Relaxed point defects in GaAlO3 (R-3)

Each is one defect in a periodic cell, named by the atoms that it adds and removes. Nearby atoms may have rearranged, and its site needn't be the most stable one. Unless it was free, the lattice is the bulk crystal's, which may come from another functional.

One O vacancy (Al26Ga26O77), relaxed in HSE06:
129
Lattice="-2.4318 9.8281 4.4112 9.7273 -2.808 4.4112 7.2954 7.02 -4.4112" pbc="T T T"
Al 7.223 7.008 -2.462
Al 7.307 4.202 -1.997
Al 4.858 8.421 -1.999
O 4.093 4.066 -1.145
O 8.958 4.107 -1.145
O 6.604 5.724 -1.146
O 11.448 5.737 -1.148
O 3.929 7.061 -1.135
O 6.567 8.241 -1.143
O 9.032 9.901 -1.146
O 6.35 11.261 -1.136
Ga 9.551 5.951 -0.677
Ga 2.449 1.4 -0.372
Ga 4.854 5.609 -0.327
Ga 14.582 5.621 -0.34
Ga 7.308 9.814 -0.334
Ga 4.856 14.028 -0.342
Ga 4.882 2.807 0.322
Ga 9.74 2.92 0.336
Ga 2.425 7.026 0.335
Ga 12.125 6.984 0.342
Ga 4.873 11.225 0.331
Ga 9.734 11.232 0.338
Ga 7.269 6.985 0.386
O 3.219 0.147 1.129
O 5.818 1.363 1.136
O 10.672 1.381 1.133
O 3.138 2.723 1.114
O 8.004 2.713 1.135
O 12.868 2.704 1.148
O 0.778 4.339 1.146
O 15.344 4.346 1.125
O 5.636 4.355 1.138
O 3.38 5.578 1.146
O 13.114 5.57 1.143
O 0.702 6.914 1.147
O 5.551 6.919 1.148
O 10.421 6.945 1.139
O 15.308 6.908 1.149
O 8.08 8.549 1.114
O 12.929 8.548 1.135
O 3.213 8.564 1.147
O 5.819 9.773 1.13
O 10.677 9.787 1.142
O 3.145 11.132 1.135
O 8.004 11.129 1.132
O 5.645 12.783 1.13
O 10.503 12.78 1.138
O 3.389 14.001 1.135
O 8.243 14.004 1.135
O 0.959 1.326 1.189
O 10.54 4.335 1.214
O 8.208 5.567 1.179
O 5.58 15.366 1.158
Al 4.884 -0.001 2.001
Al 2.431 4.224 1.998
Al 7.291 4.208 2.01
Al 12.158 4.206 2.011
Al 4.861 8.426 2.007
Al 9.729 8.419 2.001
Al 14.585 8.415 1.993
Al 2.437 12.636 1.989
Al 7.297 12.64 2.004
Al 2.483 1.454 2.347
Al 9.735 5.602 2.332
Al 7.303 1.408 2.41
Al 12.16 1.407 2.409
Al -0.005 5.608 2.411
Al 4.857 5.613 2.424
Al 2.441 9.824 2.408
Al 7.293 9.835 2.411
Al 12.154 9.825 2.413
Al 9.716 14.052 2.422
O 9.029 -1.307 3.286
O 6.353 0.047 3.269
O 11.211 0.036 3.277
O 4.082 1.273 3.254
O 8.954 1.261 3.273
O 6.588 2.902 3.272
O 11.476 2.89 3.306
O 3.911 4.246 3.274
O 8.772 4.253 3.284
O 1.651 5.467 3.274
O 6.499 5.471 3.29
O 11.389 5.478 3.286
O -0.709 7.118 3.274
O 4.157 7.119 3.279
O 9.028 7.116 3.269
O 13.895 7.11 3.274
O 1.483 8.465 3.272
O 6.352 8.463 3.267
O 11.213 8.472 3.281
O -0.781 9.687 3.274
O 4.095 9.692 3.273
O 8.944 9.685 3.263
O 13.81 9.677 3.268
O 1.74 11.328 3.266
O 6.593 11.34 3.253
O 11.443 11.331 3.275
O 3.921 12.679 3.269
O 8.778 12.688 3.268
O 13.642 12.677 3.275
O 11.376 13.902 3.27
Ga 4.869 2.798 4.09
Ga 9.731 2.813 4.066
Ga 2.431 7.017 4.084
Ga 7.306 7.013 4.069
Ga 12.158 7.019 4.074
Ga 4.891 11.239 4.081
Ga 9.7 11.234 4.085
Ga 9.734 -0.008 4.743
Ga 7.302 4.21 4.744
Ga 0.002 8.424 4.725
Ga 4.867 8.423 4.744
Ga 9.727 8.417 4.736
Ga 12.139 12.62 4.727
O 3.14 8.327 5.548
O 5.646 9.968 5.549
O 8.242 2.757 5.556
O 5.57 4.109 5.557
O 8.073 5.759 5.555
O 5.813 6.98 5.556
O 10.678 6.979 5.558
O 8.001 8.329 5.553
O 10.502 9.963 5.553
Al 4.859 5.617 6.406
Al 9.729 5.613 6.4
Al 7.3 9.842 6.398
Al 7.291 7.022 6.817
